Fr2Cs2CuBr3 (Cmmm)

Fr2Cs2CuBr3 was derived from Fr4AuBr3 (Cmmm; itself a constructed crystal) by replacing Au by Cu, then replacing 50% of the Fr by Cs in an ordered pattern.

r2SCAN: meta-GGA DFT (our DFT code), gave the structure
PBEsol: plane-wave DFT (VASP), relaxed for itself
BLYP+SOC: plane-wave DFT (our DFT code), relaxed for itself

Computing times, on virtual CPUs of a shared AMD EPYC server
Method | k-points | One run
r2SCAN (our DFT code) | 3×3×5 | 59 s on 1 CPU
PBEsol (VASP) | 3×3×5 | not given
BLYP+SOC (our DFT code) | 3×3×5 | 47 s on 2 CPUs
r2SCAN+D3(BJ) (our DFT code) | 3×3×5 | 35 s on 1 CPU
HSE06 (our DFT code) | 2×2×3 | 64 s on 1 CPU
DD-r2SCANH (our DFT code) | 2×2×3 | 65 s on 2 CPUs
One run is the wall time to compute the 8-atom cell from scratch, at fixed geometry with those k-points, plus any analysis of its bands, orbitals and charges, which differs between methods. One run of DD-r2SCANH (our DFT code) leaves out the run for its permittivity.

The formation energy's elemental references include the Br2 molecule.

The crystal is orthorhombic (Cmmm). Its primitive cell in fractional coordinates:
a, b, c = 9.083, 9.083, 5.211 Å; α, β, γ = 90°, 90°, 109.65°
Br 0 0 0.5
Br 0 0.5 0
Br 0.5 0 0
Cu 0.5 0.5 0.5
Fr 0.251 0.251 0
Fr 0.749 0.749 0
Cs 0.7524 0.2476 0.5
Cs 0.2476 0.7524 0.5

Property | Method and value
Band gap (eV) | r2SCAN gives 2.45, PBEsol gives 2.15, BLYP+SOC gives 2.16
Formation energy (eV/atom) | r2SCAN gives −1.403, PBEsol gives −1.221, BLYP+SOC gives −1.356
Volume per atom (Å³) | r2SCAN gives 50.62, PBEsol gives 47.70, BLYP+SOC gives 56.42
Bulk modulus (GPa) | PBEsol gives 11, BLYP+SOC gives 7
Harmonic-mean electron mass (m_e) | r2SCAN gives 0.558, PBEsol gives 0.518, BLYP+SOC gives 0.574
Harmonic-mean hole mass (m_e) | PBEsol gives 1.50

In r2SCAN the gap is indirect; the valence edge is mainly Cu s. The hybrid DD-r2SCANH in our DFT code disagrees on the band gap, giving 3.72 eV.

At 0 K, r2SCAN finds a vibration that is very soft or unstable, though BLYP+SOC finds no imaginary vibration at the zone centre.